Relaxed surfaces of V12AlCu3Ga4N4 (R3)

Miller indices refer to the conventional cell with roughly a = 9.2 Å, c = 11.3 Å. A slab's termination, or an adsorbate's site, needn't be the most stable one. Unless it was free, the lattice is the bulk crystal's, which may come from another functional.

A (11-20) slab (3 Al, 9 Cu, 12 Ga, 12 N and 36 V atoms), relaxed in r2SCAN with the first 28 atoms held:
72
Lattice="6.5074 0 0 -0.0045 9.2013 0 0 0 28.3758" pbc="T T F"
V 6.229 5.309 11.526
N 5.641 3.408 11.891
Cu 3.692 6.221 11.882
Ga 1.14 0.649 11.974
Ga 2.135 4.545 12.534
Cu 2.785 2.262 12.563
V 1.336 7.256 12.664
V 3.486 8.777 12.673
V 0.235 2.675 13.438
V 4.603 4.187 13.455
Ga 5.285 6.918 13.498
Cu 6.008 9.183 13.56
Ga 4.38 1.594 14.203
Al 0.45 5.24 14.203
N 2.407 8.01 14.203
V 1.872 0.719 14.588
V 2.963 6.106 14.591
V 2.391 3.422 14.992
N 0.79 2.238 15.343
V 4.031 8.392 15.347
N 4.028 4.548 15.373
V 0.786 7.645 15.353
V 5.684 3.423 15.715
V 6.232 0.708 16.128
V 5.113 6.098 16.09
Cu 3.694 1.62 16.484
N 5.639 8.009 16.494
Ga 1.138 5.249 16.576
Ga 1.177 5.224 7.284
Cu 3.486 1.658 7.42
Ga 2.035 9.058 7.761
Cu 2.748 6.855 7.984
V 1.369 2.853 8.171
V 3.343 4.124 8.155
Ga 5.296 2.324 8.812
Cu 6.005 4.597 8.902
V 0.244 7.18 8.925
V 4.536 8.89 8.957
Al 0.453 0.594 9.505
Ga 4.398 6.235 9.542
N 2.425 3.387 9.699
V 2.977 1.481 10.012
V 1.88 5.312 9.977
V 2.41 8.023 10.386
V 0.76 3.039 10.744
V 4.075 3.795 10.749
N 0.806 6.837 10.764
N 4.037 9.14 10.807
V 5.701 8.02 11.132
V 5.122 1.504 11.483
Cu 2.808 6.869 17.189
Ga 2.094 9.147 17.163
V 1.349 2.662 17.264
V 3.475 4.174 17.277
Ga 5.333 2.285 18.051
Cu 5.96 4.609 18.1
V 0.23 7.283 18.082
V 4.606 8.787 18.1
N 2.407 3.414 18.841
Al 0.527 0.663 19.048
Ga 4.299 6.174 18.992
V 3.007 1.504 19.12
V 1.817 5.325 19.135
V 2.404 8.027 19.58
V 0.729 3.13 19.875
V 4.079 3.717 19.872
N 0.865 6.834 20.053
V 5.655 8.01 20.128
N 3.939 9.187 20.08
V 5.059 1.603 20.516
V 6.263 5.226 20.506
N 5.657 3.424 21.016

A (11-20) slab (3 Al, 9 Cu, 12 Ga, 12 N and 36 V atoms), relaxed in r2SCAN with the first 24 atoms held:
72
Lattice="6.5074 0 0 -0.0045 9.2013 0 0 0 27.6015" pbc="T T F"
Ga 5.287 2.317 11.942
V 0.233 7.276 11.882
V 4.601 8.787 11.899
Cu 6.011 4.582 12.004
Al 0.452 0.64 12.646
N 2.41 3.41 12.646
Ga 4.378 6.195 12.646
V 2.965 1.506 13.035
V 1.87 5.32 13.032
V 2.389 8.023 13.436
V 0.789 3.044 13.797
V 4.033 3.791 13.79
N 0.787 6.839 13.787
N 4.026 9.149 13.817
V 5.682 8.023 14.159
V 5.115 1.497 14.534
V 6.229 5.309 14.572
N 5.641 3.408 14.937
Cu 3.692 6.221 14.928
Ga 1.14 0.649 15.02
Cu 2.785 2.262 15.609
Ga 2.135 4.545 15.58
V 1.336 7.256 15.71
V 3.486 8.777 15.719
Ga 5.254 6.836 7.291
Cu 5.988 0.023 7.475
V 0.105 2.54 7.499
V 4.642 4.305 7.477
Al 0.616 5.128 7.706
Ga 4.196 1.696 7.809
N 2.39 8.028 8.314
V 1.865 0.695 8.52
V 3 6.142 8.554
V 2.385 3.419 8.817
V 0.698 7.626 9.085
V 4.107 8.408 9.093
N 0.787 2.236 9.248
N 4.031 4.539 9.255
V 5.688 3.432 9.599
V 5.091 6.113 9.942
V 6.264 0.68 9.998
Cu 3.725 1.608 10.274
Ga 1.094 5.258 10.314
N 5.633 8.005 10.333
Cu 2.76 6.851 11.042
Ga 2.147 9.139 10.998
V 1.352 2.642 11.108
V 3.47 4.183 11.107
V 0.228 2.677 16.484
V 4.624 4.2 16.506
Ga 5.299 6.905 16.527
Cu 6 9.17 16.575
Ga 4.367 1.574 17.269
N 2.409 8.017 17.253
Al 0.491 5.255 17.353
V 1.832 0.697 17.629
V 3.002 6.132 17.598
V 2.37 3.424 17.993
N 0.776 2.238 18.347
N 4.014 4.544 18.372
V 0.86 7.644 18.5
V 3.959 8.403 18.497
V 5.687 3.425 18.779
V 6.243 0.687 19.08
V 5.102 6.112 19.058
N 5.648 8.008 19.284
Cu 3.822 1.719 19.603
Ga 0.94 5.125 19.948
V 1.479 2.559 20.116
V 3.393 4.275 20.122
Cu 2.728 6.812 20.112
Ga 2.113 0.042 20.263

A (01-12) slab (3 Al, 9 Cu, 12 Ga, 12 N and 36 V atoms), relaxed in r2SCAN with the first 29 atoms held:
72
Lattice="6.5074 0 0 0 9.2045 0 0 0 28.3655" pbc="T T F"
V 4.601 0.748 11.523
V 3.486 6.132 11.512
Ga 2.132 1.669 11.881
Cu 6.008 5.245 11.918
N 4.026 8.034 11.884
Al 0.448 0 12.576
V 6.227 2.677 12.644
Ga 1.136 6.831 12.585
V 1.868 4.217 12.656
V 5.11 7.317 13.434
V 2.961 8.816 13.442
Ga 4.376 4.602 13.53
Cu 3.689 2.32 13.557
N 0.785 3.462 14.174
Cu 2.781 6.242 14.199
Ga 5.282 0.705 14.253
V 1.334 1.539 14.592
V 0.23 5.366 14.612
V 0.784 8.054 14.98
N 2.405 0 15.346
N 5.637 6.914 15.345
V 5.68 3.09 15.359
V 2.387 3.813 15.359
V 4.029 8.061 15.727
V 3.483 1.529 16.113
V 4.599 5.35 16.123
Cu 6.006 0.642 16.519
N 4.023 3.432 16.485
Ga 2.13 6.271 16.481
Ga 2.034 6.299 7.284
Cu 6.195 0.639 7.419
Al 0.368 4.55 7.784
Ga 1.31 2.283 7.913
V 6.33 7.379 8.125
V 1.803 8.662 8.179
Ga 4.364 9.203 8.837
V 5.143 2.604 8.94
V 2.945 4.322 8.917
Cu 3.702 6.9 8.913
Cu 2.813 1.656 9.584
Ga 5.31 5.253 9.586
N 0.766 8.073 9.683
V 0.229 0.795 10.008
V 1.322 6.123 9.984
V 0.785 3.459 10.366
V 2.428 8.422 10.749
N 5.65 2.324 10.774
N 2.402 4.598 10.759
V 5.632 7.674 10.751
V 4.041 3.469 11.137
Ga 1.163 2.231 17.206
Al 0.417 4.599 17.201
V 6.24 7.289 17.252
V 1.853 8.807 17.259
Ga 4.328 0.028 18.075
V 5.102 2.706 18.078
V 2.964 4.224 18.088
Cu 3.742 6.888 18.1
N 0.786 8.06 18.833
Cu 2.69 1.63 19.02
V 0.2 0.772 19.146
Ga 5.367 5.322 19.065
V 1.376 6.135 19.138
V 0.79 3.441 19.578
V 5.609 7.791 19.885
V 2.46 8.356 19.857
N 5.73 2.274 20.06
V 4.019 3.424 20.122
N 2.327 4.606 20.066
V 4.627 0.658 20.512
V 3.42 6.24 20.513
N 4.02 8.04 21.017

A (02-21) slab (3 Al, 9 Cu, 12 Ga, 12 N and 36 V atoms), relaxed in r2SCAN with the first 24 atoms held:
72
Lattice="9.2013 0 0 -4.5975 7.9704 0 0 0 25.2193" pbc="T T F"
V 1.504 3.118 11.041
V -1.18 3.817 11.037
V -0.416 1.123 11.06
Ga 2.314 0.59 11.489
Ga 6.192 1.738 11.541
Ga 0.648 5.754 11.608
Cu 4.579 0.035 11.959
N -0.054 2.701 12.294
V 3.789 2.681 12.275
V -1.946 5.99 12.286
V 2.675 7.338 12.281
Ga 4.544 5.264 12.64
Cu 6.219 3.616 13.008
Cu 2.261 4.751 13.039
Al -3.961 7.603 13.03
V 8.021 1.546 13.529
V 1.495 2.228 13.506
V -0.426 4.24 13.535
N 3.405 2.031 14.14
V 3.04 0.021 14.164
N 6.835 0.015 14.156
V 5.305 1.339 14.182
N -1.192 6.004 14.161
V 0.718 6.666 14.165
V -0.294 6.61 7.441
V 5.992 0.496 7.498
V 3.471 0.985 7.458
Ga 2.336 5.984 7.572
Ga 5.192 3.037 7.682
Ga -2.946 7.014 7.672
Cu 4.584 5.332 8.15
V 2.778 3.377 8.602
V -2.041 4.73 8.616
V 3.802 7.855 8.618
N 4.555 0.04 8.732
Ga -0.061 2.559 8.721
Cu 1.596 0.967 9.206
Cu 6.884 2.123 9.241
Al 0.633 4.899 9.171
V 4.161 1.608 9.82
V -1.178 6.817 9.826
V 1.525 7.54 9.809
N 3.404 3.36 10.432
V 5.322 3.998 10.368
N -2.373 5.317 10.438
V 3.04 5.334 10.375
V 5.319 6.651 10.393
N 3.423 7.338 10.419
V 4.192 3.772 14.831
V -3.092 5.766 14.798
V 3.424 6.485 14.806
Ga 0.683 0.458 15.337
Ga 6.849 3.192 15.26
Ga 1.569 4.428 15.265
Cu -0.038 2.703 15.631
N 4.566 5.363 16.017
V 7.199 0.61 16.082
V 2.745 2.024 16.069
V -0.858 5.393 16.062
Ga -0.067 7.92 16.484
Cu 1.667 6.246 16.843
Cu -2.4 7.384 16.869
Al 5.215 2.315 17.057
V 3.357 4.277 17.175
V 6.096 4.836 17.196
V 4.225 6.922 17.202
N 8.242 0.734 17.785
V 0.819 1.482 17.787
V -1.456 2.59 17.757
N 2.127 2.853 17.789
V 0.589 4.031 17.769
N -1.257 4.507 17.808

A (0001) slab (3 Al, 9 Cu, 12 Ga, 12 N and 36 V atoms), relaxed in r2SCAN with the first 24 atoms held:
72
Lattice="9.2045 0 0 4.6022 7.9713 0 0 0 25.2065" pbc="T T F"
V 10.355 4.201 11.036
V 7.666 4.874 11.036
V 9.593 6.867 11.036
Cu 8.562 2.264 11.55
Cu 12.167 6.283 11.55
Cu 6.884 7.396 11.55
Ga 0 0 11.925
V 6.489 0.656 12.27
V 1.926 2.023 12.27
V 5.392 5.292 12.27
N 9.204 5.314 12.27
Al 4.602 2.657 12.634
Ga 3.897 0.323 13.038
Ga 6.976 3.214 13.038
Ga 2.933 4.434 13.038
V 9.59 3.771 13.518
V 7.675 5.752 13.518
V 10.348 6.42 13.518
N 10.345 2.01 14.134
N 5.773 5.978 14.134
N 11.495 7.954 14.134
V 1.512 0.009 14.171
V 8.44 1.305 14.171
V 3.854 6.657 14.171
V 9.424 1.411 7.433
V 5.715 7.076 7.433
V 12.475 7.456 7.433
Cu 2.857 0.993 7.79
Cu 6.916 1.978 7.79
Cu 4.033 5.001 7.79
Ga 4.602 2.657 7.977
V 5.435 0.124 8.582
V 1.992 3.202 8.582
V 6.379 4.645 8.582
Al 9.204 5.314 8.619
N 0 0 8.722
Ga 8.514 3.044 9.253
Ga 11.516 5.852 9.253
Ga 7.583 7.047 9.253
V 7.633 0.415 9.818
V 1.145 1.154 9.818
V 5.029 6.402 9.818
N 5.747 0.667 10.412
V 3.853 1.352 10.388
N 2.306 2.661 10.412
V 6.107 2.66 10.388
V 3.847 3.959 10.388
N 5.753 4.643 10.412
V 5.759 1.55 14.792
V 3.065 2.209 14.792
V 4.983 4.213 14.792
Cu 7.583 3.569 15.292
Cu 11.527 4.783 15.292
Cu 8.504 7.591 15.292
Ga 9.204 5.314 15.583
N 4.602 2.657 15.995
V 10.03 2.588 16.058
V 6.431 5.962 16.058
V 11.152 7.392 16.058
Al 0 0 16.476
Ga 2.383 0.584 16.949
Ga 7.507 1.771 16.949
Ga 3.917 5.616 16.949
V 4.936 1.081 17.17
V 3.071 3.156 17.17
V 5.8 3.734 17.17
N 10.437 3.528 17.779
V 8.588 3.998 17.756
N 7.042 5.14 17.779
V 10.653 5.438 17.756
V 8.373 6.507 17.756
N 10.135 7.275 17.779

A (10-10) slab (4 Al, 12 Cu, 16 Ga, 16 N and 48 V atoms), relaxed in r2SCAN with the first 38 atoms held:
96
Lattice="9.2045 0 0 0 11.2673 0 0 0 24.8837" pbc="T T F"
V 4.991 0.815 10.521
V 1.15 4.571 10.513
Ga 2.933 2.568 10.746
Cu 2.282 0.301 11.05
N 5.743 5.228 10.979
V 6.528 7.093 10.992
V 7.666 4.571 11.186
Cu 3.96 7.812 11.232
N 0 3.336 11.625
V 5.392 3.337 11.603
Al 0 6.728 11.625
V 1.512 8.947 11.635
N 6.893 8.984 11.608
Ga 0 11.193 11.625
Ga 3.897 10.08 11.949
V 7.675 2.088 12.063
Ga 2.374 6.324 12.182
N 5.773 1.473 12.289
V 6.489 10.848 12.281
Cu 2.963 4.056 12.594
V 1.144 2.088 12.731
V 4.988 5.844 12.739
V 8.44 8.947 12.93
V 3.854 1.436 12.968
V 0.389 4.571 13.178
V 5.753 8.326 13.17
Ga 7.536 6.324 13.403
N 1.141 8.984 13.636
V 1.926 10.848 13.649
Cu 6.884 4.056 13.707
V 3.063 8.326 13.843
Cu 8.562 0.301 13.889
V 6.114 1.436 14.292
N 2.291 1.473 14.265
Ga 4.602 3.682 14.282
V 0.79 7.093 14.26
N 4.602 7.092 14.282
Al 4.602 10.484 14.282
Cu 2.863 7.852 7.366
V 1.161 5.731 7.619
V 5.082 9.68 7.555
V 3.642 5.373 7.735
Ga 7.741 10.232 7.75
V 8.656 1.559 7.851
V 0.503 8.37 7.975
V 5.768 0.589 8.051
N 1.26 1.422 8.194
Cu 6.975 7.974 8.317
V 1.893 3.36 8.388
Cu 8.591 4.034 8.529
V 3.027 0.822 8.621
Al 4.522 2.983 8.604
Ga 4.7 7.437 8.903
N 4.517 10.83 9.002
V 0.79 10.867 8.988
V 6.041 5.141 9.065
N 2.29 5.24 9.071
Ga 8.44 6.342 9.195
V 3.063 9.593 9.411
Ga 6.894 2.587 9.464
V 1.85 7.109 9.682
N 1.185 9.01 9.664
Cu 7.578 0.284 9.913
V 5.769 9.615 10.049
V 0.395 2.065 10.059
V 3.844 5.207 10.294
V 8.456 8.956 10.301
Ga 8.501 2.588 14.673
V 3.066 5.862 14.715
Ga 6.996 10.062 14.765
V 1.855 3.342 14.895
N 1.13 5.218 14.911
Cu 7.623 7.802 15.21
V 5.715 5.849 15.345
V 0.516 9.578 15.443
V 3.854 1.439 15.637
V 8.434 5.187 15.734
V 1.146 0.826 15.809
V 4.949 8.288 15.881
Ga 2.99 10.172 16.22
V 6.449 3.293 16.266
N 5.757 1.424 16.409
Cu 2.293 7.836 16.362
V 7.67 0.808 16.451
Cu 3.884 4.08 16.504
V 5.549 10.781 16.743
N 6.78 5.086 16.842
V 1.53 5.221 16.776
N 9.097 10.871 16.761
Ga 0.001 7.404 17.028
Al 9.068 3.015 17.149
V 7.752 9.567 17.222
Ga 3.898 6.33 17.338
V 6.583 6.918 17.339
Ga 2.294 2.639 17.44
N 6.019 8.909 17.386

A (3-2-12) slab (4 Al, 12 Cu, 16 Ga, 16 N and 48 V atoms), relaxed in r2SCAN with the first 38 atoms held:
96
Lattice="9.2013 0 0 0.0032 11.2725 0 0 0 24.8547" pbc="T T F"
V 8.024 1.709 10.494
V 2.658 9.243 10.498
Al 0.643 11.011 10.662
N 3.409 2.37 10.909
V 4.188 4.245 10.964
Ga 9.148 8.676 11.074
V 5.309 1.731 11.179
Ga 1.595 4.985 11.213
Ga 6.918 3.886 11.546
V 3.044 0.483 11.601
N 6.838 0.475 11.596
N 4.55 6.144 11.602
V 8.393 6.119 11.591
Cu 6.865 8.325 11.621
Cu 1.622 7.245 11.97
V 5.322 10.506 12.044
Cu 9.183 3.519 12.174
V 4.178 8.009 12.259
N 3.412 9.88 12.261
Ga 0.648 1.28 12.594
V 2.675 2.998 12.701
V 8.025 10.536 12.702
V 6.098 6.102 12.902
V 1.507 9.877 12.938
V 7.256 1.728 13.154
V 3.423 5.467 13.151
Al 5.24 3.497 13.318
N 8.009 6.128 13.565
V 8.788 8.003 13.621
Ga 4.544 1.162 13.73
V 0.708 5.489 13.836
Ga 6.196 8.743 13.869
Ga 2.318 7.644 14.203
V 3.792 9.877 14.247
Cu 2.261 0.811 14.278
N 2.237 4.233 14.253
V 7.644 4.241 14.258
N 9.15 9.902 14.259
Ga 0.608 5.006 7.217
V 2.68 6.797 7.533
V 8.067 3.035 7.6
Al 5.36 7.357 7.685
V 1.349 2.498 7.752
V 6.291 9.96 7.841
V 7.387 5.528 7.943
V 3.417 9.03 8.026
N 8.116 9.832 8.141
Ga 4.609 4.96 8.263
V 8.753 0.494 8.38
Ga 6.195 1.233 8.408
Ga 2.25 0.12 8.567
V 0.676 9.258 8.624
Cu 2.33 4.553 8.924
V 3.731 2.26 9.024
N 9.152 2.381 9.04
N 2.172 7.973 8.978
V 7.638 8.014 8.973
Cu 6.169 3.489 9.268
V 0.706 6.728 9.368
Cu 4.54 11.044 9.457
V 8.775 4.267 9.623
N 8.003 6.139 9.642
Ga 5.248 8.743 9.902
V 3.444 6.767 10.028
V 7.273 10.503 10.02
V 1.493 2.338 10.276
V 6.088 6.11 10.283
Cu 6.213 11.025 14.633
V 0.699 3.027 14.701
Cu 4.594 7.262 14.747
V 8.741 0.495 14.92
N 7.975 2.353 14.878
Ga 5.288 5.049 15.191
V 3.399 3.018 15.311
V 7.382 6.752 15.383
V 1.585 9.892 15.577
V 6.073 2.357 15.681
V 7.976 9.244 15.745
V 2.626 5.465 15.873
Al 0.679 7.411 16.191
V 4.124 0.483 16.256
N 3.466 9.832 16.334
V 5.36 9.237 16.423
Ga 9.098 5.01 16.483
Ga 1.551 1.2 16.554
V 8.378 2.371 16.728
V 3.235 7.922 16.73
N 6.776 8.017 16.764
N 4.453 2.27 16.86
Cu 6.825 4.506 16.904
Ga 6.736 0.146 16.969
Cu 1.599 3.494 17.156
V 5.428 6.748 17.211
V 4.285 4.094 17.318
Cu 9.079 10.956 17.314
N 3.682 6.079 17.393

A (12-32) slab (4 Al, 12 Cu, 16 Ga, 16 N and 48 V atoms), relaxed in r2SCAN with the first 38 atoms held:
96
Lattice="9.2013 0 0 -0.0032 11.2725 0 0 0 24.9007" pbc="T T F"
V 8.018 5.783 10.514
V 4.181 9.562 10.552
Cu 6.216 7.753 10.716
V 2.652 3.273 10.998
N 3.405 5.149 10.985
Ga 6.912 9.992 11.084
Ga 5.246 2.595 11.234
V 1.501 5.786 11.214
N 9.144 7.039 11.631
Cu 9.177 10.461 11.64
N 2.234 1.387 11.66
V 7.641 1.394 11.654
Ga 9.141 3.628 11.725
V 3.786 7.02 11.651
Al 5.237 0.26 12.042
V 1.491 8.251 12.104
Cu 6.859 4.027 12.238
N 3.402 8.885 12.301
V 2.669 10.783 12.307
Ga 6.189 6.286 12.594
V 4.172 4.522 12.749
V 8.018 8.274 12.786
V 0.715 1.394 12.979
V 5.302 8.927 12.993
V 3.418 2.025 13.171
V 8.782 5.804 13.209
Cu 1.615 3.995 13.373
N 8.006 1.391 13.642
Ga 2.311 6.234 13.741
V 7.249 10.788 13.655
V 6.102 2.028 13.871
Ga 0.642 10.11 13.891
N 4.543 3.281 14.288
V 8.387 3.262 14.308
Cu 4.576 6.703 14.297
V 3.037 8.909 14.311
N 6.832 8.901 14.317
Ga 4.537 11.142 14.381
Ga 6.243 2.469 7.274
V 4.129 0.661 7.534
V 7.925 4.501 7.649
V 5.528 5.019 7.766
Cu 1.503 0.154 7.94
V 0.504 8.902 7.875
V 8.697 1.906 8.003
V 3.421 9.768 8.048
Ga 2.287 2.429 8.244
N 7.88 8.973 8.192
Ga 0.625 6.357 8.371
V 7.268 7.032 8.428
V 6.123 9.541 8.655
Ga 4.613 7.402 8.767
Cu 4.516 2.96 8.944
N 4.624 10.832 9.023
V 8.395 10.765 9.043
V 3.102 5.243 9.085
N 6.838 5.159 9.108
Al 0.681 4.006 9.289
V 6.113 0.754 9.45
Cu 2.286 7.749 9.494
N 8.001 1.364 9.695
V 7.28 3.258 9.677
Ga 1.592 10.036 9.943
V 3.407 0.777 10.12
V 8.76 8.273 10.051
V 0.722 1.413 10.338
V 5.307 5.159 10.335
V 6.104 4.467 14.747
Cu 2.248 0.277 14.814
Al 0.64 7.762 14.77
N 8.045 5.137 14.923
V 7.288 7.019 14.969
Ga 1.562 2.53 15.196
V 8.661 0.786 15.432
V 3.467 4.518 15.391
V 0.745 5.173 15.745
V 5.258 8.87 15.671
V 8.044 9.553 15.781
V 4.215 2.082 15.912
Cu 6.18 0.113 16.097
V 2.735 7.041 16.295
N 3.389 8.96 16.424
Ga 6.885 2.446 16.501
V 1.489 9.545 16.515
Ga 5.286 6.313 16.557
V 7.695 5.114 16.798
N 0.059 10.767 16.766
V 3.635 10.873 16.8
Cu 9.193 2.982 16.935
N 2.355 5.247 16.905
V 1.412 0.789 17.234
Ga 0.094 7.336 17.211
N 3.168 1.402 17.436
V 2.561 3.418 17.375
Cu 6.963 7.812 17.373
Al 5.221 4.017 17.533

A (21-31) slab (4 Al, 12 Cu, 16 Ga, 16 N and 48 V atoms), relaxed in r2SCAN with the first 35 atoms held:
96
Lattice="6.5074 0 0 -0.0068 14.549 0 0 0 26.2086" pbc="T T F"
Cu 3.689 8.088 11.078
Ga 2.132 6.292 11.166
V 0.233 4.232 11.432
Ga 4.378 2.965 11.815
V 1.87 2.013 11.905
V 4.601 5.661 11.926
V 0.782 14.161 11.91
V 4.033 0.323 12.14
V 1.334 8.823 12.147
V 5.108 12.461 12.12
Ga 1.133 11.502 12.313
V 3.483 10.263 12.637
Ga 5.282 8.238 12.831
Al 0.448 6.424 12.969
N 0.787 3.215 13.101
V 2.389 4.449 13.143
N 5.634 14.146 13.107
V 6.229 1.515 13.362
Cu 2.779 12.847 13.382
V 2.961 7.123 13.611
Cu 6.006 10.367 13.607
V 5.682 4.222 13.829
N 2.405 9.052 13.845
N 4.026 5.397 13.861
Cu 3.692 2.268 13.988
Ga 2.135 0.472 14.076
V 0.228 12.961 14.343
Ga 4.373 11.694 14.726
V 0.784 8.341 14.821
V 1.865 10.742 14.815
V 4.597 14.39 14.837
V 5.11 6.641 15.03
V 1.336 3.003 15.057
V 4.029 9.052 15.051
Ga 1.136 5.682 15.224
N 0.663 0.497 7.337
V 2.43 1.381 7.511
Cu 2.517 9.839 7.629
V 6.364 13.393 7.648
N 4.086 2.57 7.909
Cu 6.093 7.495 7.869
V 2.973 4.176 8.024
V 5.546 1.327 8.078
N 2.386 6.005 8.149
Ga 2.163 12.14 8.12
Cu 3.788 13.896 8.098
V 0.197 9.994 8.618
Ga 4.349 8.844 8.812
V 0.742 5.458 9.046
V 1.903 7.737 8.993
V 4.61 11.56 9.144
Ga 1.041 2.869 9.176
V 4.041 6.124 9.206
V 1.312 0.104 9.264
V 5.045 3.733 9.261
V 3.449 1.584 9.671
Al 0.476 12.213 9.986
Ga 5.287 14.064 9.95
N 5.61 5.421 10.203
N 0.81 8.992 10.189
V 2.384 10.26 10.223
V 6.236 7.325 10.445
Cu 2.727 4.077 10.517
Cu 6.038 1.667 10.669
V 2.962 12.929 10.718
N 2.427 0.33 10.914
V 5.709 10.028 10.928
N 4.026 11.188 10.964
V 3.478 4.438 15.555
Ga 5.303 2.436 15.719
Al 0.477 0.592 15.933
N 5.636 8.354 15.955
N 0.785 11.931 15.972
V 2.374 13.168 16.023
Cu 2.758 7.033 16.342
V 6.204 10.263 16.261
V 2.992 1.309 16.553
Cu 6.028 4.583 16.593
V 5.739 12.929 16.746
N 4.008 14.067 16.723
N 2.437 3.143 16.851
Cu 3.697 10.964 16.92
Ga 2.08 9.212 17.11
V 0.162 7.279 17.177
V 1.925 4.779 17.566
V 4.629 8.443 17.617
V 5.133 0.736 17.801
V 0.691 2.534 17.793
Ga 4.383 5.864 17.783
V 1.405 11.727 17.819
V 4.144 3.232 17.955
Ga 1.132 14.328 18.258
V 3.461 13.221 18.354
N 5.568 2.337 18.691
Ga 5.238 11.328 18.734
Al 0.235 9.348 18.865

A (3-1-21) slab (4 Al, 12 Cu, 16 Ga, 16 N and 48 V atoms), relaxed in r2SCAN with the first 36 atoms held:
96
Lattice="6.5074 0 0 0.0068 14.549 0 0 0 26.5897" pbc="T T F"
V 1.34 3.788 11.089
Cu 3.696 5.017 11.503
V 3.49 2.342 11.561
V 6.234 5.995 11.552
V 0.793 8.389 11.571
V 4.038 7.682 11.814
V 2.97 10.089 11.807
V 0.242 13.709 11.816
Al 0.457 11.034 11.902
V 4.61 12.27 12.278
Cu 2.792 14.377 12.515
Ga 1.14 1.545 12.564
V 5.687 3.551 12.803
N 0.792 4.792 12.781
N 2.414 8.406 12.778
V 1.874 6.472 13.017
Ga 5.291 9.665 13.101
V 5.115 0.894 13.294
Ga 2.141 12.221 13.265
N 4.03 2.591 13.483
V 2.394 3.78 13.488
N 5.648 13.503 13.515
Ga 4.382 5.764 13.659
Cu 6.015 7.497 13.758
V 1.343 9.608 14
Cu 3.698 10.837 14.414
V 3.492 8.162 14.472
V 6.236 11.816 14.463
V 0.795 14.209 14.482
V 2.965 1.36 14.718
V 0.237 4.98 14.726
V 4.04 13.502 14.724
Al 0.452 2.305 14.813
V 4.606 3.541 15.189
Cu 2.788 5.648 15.426
Ga 1.142 7.366 15.474
Ga 5.259 12.622 7.324
N 5.745 1.68 7.918
Ga 4.502 8.638 7.878
Cu 5.986 10.463 7.948
V 1.265 12.63 8.286
Cu 3.563 13.745 8.568
V 0.679 2.522 8.678
Al 0.448 5.205 8.681
V 3.538 11.018 8.744
V 6.154 0.059 8.772
V 4.145 1.905 8.856
V 0.177 7.796 9.017
V 2.933 4.116 9.083
V 4.658 6.605 9.438
Cu 2.798 8.561 9.591
Ga 1.174 10.28 9.557
N 2.384 2.498 9.797
V 5.723 12.252 9.924
N 0.812 13.511 9.931
V 1.836 0.666 10.055
Ga 5.308 3.934 10.118
Ga 2.121 6.362 10.271
V 5.126 9.624 10.392
N 4.037 11.341 10.586
V 2.374 12.498 10.606
N 5.668 7.696 10.671
Ga 4.362 14.501 10.726
Cu 5.993 1.725 10.877
V 5.658 9.349 15.713
N 0.786 10.571 15.681
N 2.385 14.224 15.708
V 1.843 12.281 15.926
Ga 5.257 0.97 16.022
Ga 2.186 3.454 16.134
V 5.105 6.695 16.234
N 4.019 8.356 16.411
V 2.414 9.584 16.357
N 5.684 4.781 16.458
Ga 4.37 11.574 16.587
Cu 6.033 13.347 16.674
V 1.352 0.918 16.937
V 6.296 3.077 17.339
V 0.865 5.435 17.346
V 3.504 13.993 17.36
Cu 3.78 2.202 17.526
V 0.181 10.846 17.532
V 4.041 4.79 17.565
V 2.886 7.136 17.627
Al 0.324 8.059 17.896
V 4.511 9.367 18.005
Cu 2.729 11.497 18.321
V 5.801 0.678 18.543
N 2.495 5.4 18.506
V 1.864 3.544 18.637
Ga 0.994 13.151 18.63
N 0.768 1.933 18.715
Ga 2.148 9.334 19.039
V 4.912 12.702 18.97
V 2.416 0.739 19.1
N 4.182 14.373 19.264

A (2-1-13) slab (4 Al, 12 Cu, 16 Ga, 16 N and 48 V atoms), relaxed in r2SCAN with the first 34 atoms held:
96
Lattice="6.5074 0 0 -0.0023 14.5531 0 0 0 26.0023" pbc="T T F"
V 2.961 11.749 10.937
V 2.389 1.787 11.427
V 5.11 10.324 11.403
Ga 5.282 13.042 11.361
V 1.334 13.941 11.419
V 1.868 7.137 11.645
V 5.682 1.102 11.657
V 4.601 3.488 11.667
Ga 2.132 4.474 11.715
V 6.227 5.672 12.121
Ga 4.376 7.779 12.353
Cu 2.781 9.546 12.469
N 4.026 1.782 12.616
V 0.784 11.512 12.638
N 2.405 12.719 12.621
Al 0.448 3.111 12.903
V 3.483 14.413 12.865
Cu 3.689 5.622 13.1
V 0.23 8.846 13.137
N 0.785 6.9 13.325
N 5.637 10.545 13.344
V 4.029 11.754 13.344
Cu 6.006 13.699 13.53
Ga 1.136 0.862 13.662
V 2.961 3.016 13.847
V 5.11 1.592 14.313
Ga 5.282 4.31 14.271
V 1.334 5.208 14.329
V 2.387 7.608 14.337
V 5.68 6.922 14.566
V 4.599 9.308 14.577
Ga 2.13 10.295 14.625
V 1.865 12.957 14.555
V 6.225 11.493 15.031
Cu 3.682 8.458 7.438
V 0.186 11.749 7.509
N 5.514 13.22 7.452
V 4.394 0.05 7.619
N 0.802 9.915 7.661
Cu 6.123 2.056 7.798
Ga 1.135 3.961 7.792
V 3.04 5.991 8.143
Ga 5.451 7.036 8.259
V 1.321 8.214 8.547
V 2.427 10.521 8.549
Ga 2.217 13.217 8.483
V 5.061 4.447 8.649
V 5.647 9.799 8.732
V 1.801 1.286 8.856
V 4.601 12.168 8.857
V 6.259 14.305 9.074
Ga 4.332 1.961 9.396
Cu 2.745 3.727 9.535
V 0.739 5.686 9.72
N 2.363 6.901 9.711
N 4.027 10.479 9.731
V 3.457 8.593 9.959
Al 0.514 11.878 9.99
V 0.233 3.054 10.237
Cu 3.662 14.33 10.166
N 0.737 1.075 10.406
V 4.018 5.947 10.436
N 5.624 4.739 10.467
Cu 5.971 7.867 10.571
Ga 1.117 9.593 10.777
Ga 4.362 13.596 15.239
Cu 2.753 0.822 15.418
V 0.777 2.759 15.515
N 2.396 3.968 15.503
N 3.994 7.606 15.531
V 3.474 5.664 15.762
Al 0.438 8.932 15.846
V 0.21 0.127 16.048
Cu 3.761 11.391 15.985
N 5.611 1.824 16.228
N 0.784 12.776 16.229
V 3.971 3.016 16.294
Cu 5.993 4.937 16.46
Ga 1.088 6.662 16.642
V 3.012 8.926 16.859
V 5.073 7.439 17.112
V 1.357 11.09 17.117
V 1.836 4.218 17.333
V 2.365 13.471 17.283
V 4.621 0.503 17.428
Ga 5.403 10.106 17.477
V 5.72 12.76 17.453
Ga 2.169 1.639 17.687
V 6.229 2.64 17.848
Ga 4.378 4.769 18.192
Cu 2.895 6.675 18.205
N 4.036 13.299 18.273
V 1.116 8.661 18.36
N 2.267 10.031 18.489
V 3.449 11.495 18.457
Al 0.404 0.219 18.765
